Relaxed crystal structures

Na2PtBr6 (R-3), relaxed in r2SCAN+rVV10:
{"group": "R-3", "cell": {"a": 7.016, "c": 17.401}, "sites": [["Na", "6c", 0, 0, 0.3077], ["Pt", "3a", 0, 0, 0], ["Br", "18f", 0.0453, 0.3085, 0.0834]]}

NaAuBr4 (P-1), relaxed in r2SCAN+rVV10:
{"group": "P-1", "cell": {"a": 6.532, "b": 7.713, "c": 4.166, "alpha": 98.89, "beta": 82.19, "gamma": 121.91}, "sites": [["Au", "1a", 0, 0, 0], ["Na", "1h", 0.5, 0.5, 0.5], ["Br", "2i", 0.4425, 0.2069, -0.0699], ["Br", "2i", 0.9891, 0.2738, 0.3773]]}

NaAgBr4 (P-1), relaxed in r2SCAN+rVV10:
{"group": "P-1", "cell": {"a": 6.497, "b": 7.574, "c": 4.144, "alpha": 97.76, "beta": 82.7, "gamma": 121.22}, "sites": [["Ag", "1a", 0, 0, 0], ["Na", "1h", 0.5, 0.5, 0.5], ["Br", "2i", 0.4456, 0.2086, -0.0614], ["Br", "2i", 0.9846, 0.2675, 0.405]]}

NaCuBr4 (P-1), relaxed in r2SCAN+rVV10:
{"group": "P-1", "cell": {"a": 6.47, "b": 7.447, "c": 4.098, "alpha": 100.21, "beta": 78.9, "gamma": 121.29}, "sites": [["Cu", "1a", 0, 0, 0], ["Na", "1h", 0.5, 0.5, 0.5], ["Br", "2i", 0.4239, 0.1929, -0.078], ["Br", "2i", 0.9873, 0.2629, 0.3973]]}

Na2PdBr5 (P-1), relaxed in r2SCAN+rVV10:
{"group": "P-1", "cell": {"a": 6.804, "b": 7.106, "c": 10.793, "alpha": 68.04, "beta": 70.6, "gamma": 71.59}, "sites": [["Pd", "1a", 0, 0, 0], ["Pd", "1b", 0, 0, 0.5], ["Na", "2i", 0.9632, 0.6344, 0.8344], ["Na", "2i", 0.6363, 0.8078, 0.3739], ["Br", "2i", 0.0463, 0.9153, 0.2425], ["Br", "2i", 0.2798, 0.2073, 0.9076], ["Br", "2i", 0.2954, 0.1848, 0.3733], ["Br", "2i", 0.2763, 0.6832, -0.0301], ["Br", "2i", 0.2565, 0.6661, 0.5603]]}

Li2PtBr5 (P-1), relaxed in r2SCAN+rVV10:
{"group": "P-1", "cell": {"a": 6.502, "b": 6.663, "c": 11.002, "alpha": 65.58, "beta": 64.96, "gamma": 77.1}, "sites": [["Pt", "1a", 0, 0, 0], ["Pt", "1b", 0, 0, 0.5], ["Li", "2i", 0.6097, 0.8256, 0.8862], ["Li", "2i", 0.6078, 0.8119, 0.4], ["Br", "2i", -0.0015, 0.9999, 0.2338], ["Br", "2i", 0.3561, 0.1995, 0.8617], ["Br", "2i", 0.356, 0.1934, 0.362], ["Br", "2i", 0.2279, 0.643, 0.0328], ["Br", "2i", 0.2217, 0.6438, 0.5331]]}

NaPdBr4 (P21/c), relaxed in r2SCAN+rVV10:
{"group": "P2_1/c", "cell": {"a": 7.135, "b": 6.476, "c": 7.332, "beta": 109.36}, "sites": [["Na", "2a", 0, 0, 0], ["Pd", "2d", 0.5, 0, 0.5], ["Br", "4e", 0.1627, 0.1432, 0.3832], ["Br", "4e", 0.3735, 0.7231, 0.233]]}

Ag2PtBr5 (P-1), relaxed in r2SCAN+rVV10:
{"group": "P-1", "cell": {"a": 6.827, "b": 6.555, "c": 11.498, "alpha": 64.09, "beta": 64.84, "gamma": 80.11}, "sites": [["Pt", "1a", 0, 0, 0], ["Pt", "1b", 0, 0, 0.5], ["Ag", "2i", 0.5986, 0.7988, 0.8982], ["Ag", "2i", 0.6034, 0.8115, 0.4109], ["Br", "2i", 0.9973, -0.0015, 0.2207], ["Br", "2i", 0.3525, 0.2089, 0.8602], ["Br", "2i", 0.3395, 0.2212, 0.3536], ["Br", "2i", 0.1894, 0.6261, 0.0461], ["Br", "2i", 0.2011, 0.6439, 0.5377]]}

Na2PdBr4 (P21/c), relaxed in r2SCAN+rVV10:
{"group": "P2_1/c", "cell": {"a": 4.118, "b": 11.001, "c": 8.36, "beta": 91.64}, "sites": [["Pd", "2a", 0, 0, 0], ["Na", "4e", 0.4279, 0.2694, 0.2473], ["Br", "4e", -0.0653, 0.2224, 1.0005], ["Br", "4e", 0.2878, 0.0095, 0.2621]]}

Na2PdBr5 (C2/c), relaxed in r2SCAN+rVV10:
{"group": "C2/c", "cell": {"a": 13.531, "b": 6.786, "c": 10.256, "beta": 112.35}, "sites": [["Na", "8f", 0.1187, 0.4948, 0.2247], ["Pd", "4a", 0, 0, 0], ["Br", "4e", 0, 0.8631, 0.25], ["Br", "8f", 0.0919, 0.3028, 0.4673], ["Br", "8f", 0.1771, 0.1583, 0.1123]]}

Na2PdBr5 (P1), relaxed in r2SCAN+rVV10:
{"group": "P1", "cell": {"a": 6.861, "b": 6.836, "c": 11.078, "alpha": 68.12, "beta": 66.59, "gamma": 80.11}, "sites": [["Pd", "1a", 0, 0, 0], ["Pd", "1a", -0.0209, -0.0041, 0.5025], ["Na", "1a", 0.386, 0.2033, 0.1133], ["Na", "1a", 0.6008, 0.7975, 0.3948], ["Na", "1a", 0.1999, 0.6027, 0.7979], ["Na", "1a", 0.8065, 0.3924, 0.6902], ["Br", "1a", -0.0081, 0.005, 0.2344], ["Br", "1a", -0.0037, -0.0044, 0.7673], ["Br", "1a", 0.3522, 0.1791, 0.8671], ["Br", "1a", 0.6588, 0.8161, 0.1205], ["Br", "1a", 0.1966, 0.6562, 0.0423], ["Br", "1a", 0.811, 0.3527, 0.963], ["Br", "1a", 0.3153, 0.1821, 0.387], ["Br", "1a", 0.6347, 0.809, 0.6414], ["Br", "1a", 0.1766, 0.651, 0.5321], ["Br", "1a", 0.7759, 0.3333, 0.4606]]}
